Relaxed point defects in ZnMnO3 (R3c)

Each is one defect in a periodic cell, named by the atoms that it adds and removes. Nearby atoms may have rearranged, and its site needn't be the most stable one. Unless it was free, the lattice is the bulk crystal's, which may come from another functional.

One O vacancy (Mn16O47Zn16), relaxed in r2SCAN:
79
Lattice="5.0035 -8.6483 0.0086 -5.0035 2.8741 8.7086 -20.0141 5.7483 17.4172" pbc="T T T"
O -1.89 0.072 3.14
O 0.587 -4.297 3.215
O -3.492 0.158 5.324
O -0.991 -4.152 5.382
Zn -0.006 -5.78 5.888
Zn -2.501 -1.436 5.885
Mn -2.506 -4.327 6.598
Mn -5.002 -0.023 6.568
O -4.111 -4.56 7.542
O -3.999 -1.287 7.535
O -4.352 1.4 7.46
O -1.521 -5.571 7.593
O -1.875 -2.91 7.63
O -6.593 -0.227 7.554
Zn -5.007 -2.887 8.047
Zn -7.505 1.441 8.058
Mn -4.987 2.817 8.715
Mn -7.509 -1.444 8.753
Mn -10.017 2.879 8.756
O -5.612 -4.304 9.749
O -3.519 -2.711 9.719
O -5.926 -1.667 9.722
O -8.114 0.015 9.744
O -6.006 1.616 9.736
O -8.412 2.659 9.707
Zn -5.003 0.001 10.237
Zn -2.644 -4.322 10.376
Mn -5.039 -2.879 10.942
Mn -7.51 1.424 10.933
O -4.057 -4.142 11.931
O -6.628 -3.11 11.884
O -6.513 0.182 11.913
O -9.086 1.243 11.909
O -11.924 2.895 11.92
O -9.366 -1.298 11.971
Zn -10.033 2.87 12.427
Zn -7.49 -1.435 12.452
Mn -9.991 -0.002 13.116
Mn -12.527 4.311 13.101
O -8.105 -2.866 14.098
O -11.015 -1.285 14.063
O -8.408 -0.222 14.131
O -10.609 1.462 14.1
O -13.515 3.054 14.067
O -10.937 4.089 14.067
Zn -10.009 -2.884 14.596
Zn -12.504 1.442 14.572
Mn -12.509 -1.449 15.295
Mn -15.012 2.884 15.285
O -13.998 1.634 16.228
O -16.603 2.626 16.237
O -11.525 -2.719 16.261
O -14.114 -1.668 16.28
O -11.914 0.016 16.272
O -14.419 4.345 16.266
Zn -14.97 0.032 16.7
Zn -17.503 4.298 16.771
Mn -17.518 1.416 17.466
O -13.553 0.133 18.386
O -15.923 1.155 18.4
O -18.106 2.887 18.445
O -15.999 4.475 18.426
O -18.421 5.511 18.439
Zn -12.528 -1.457 18.935
Zn -15.021 2.846 18.968
Mn -17.51 4.306 19.642
Mn -15.006 0.032 19.682
O -16.651 -0.285 20.54
O -14.035 -1.307 20.581
O -16.51 3.035 20.599
O -19.105 4.068 20.606
Zn -17.509 1.421 21.12
Zn -20.015 5.732 21.125
Mn -20.013 2.863 21.826
Mn -22.533 7.186 21.838
O -18.111 0.016 22.804
O -18.425 2.641 22.789
O -20.613 4.336 22.804
O -20.934 6.97 22.771
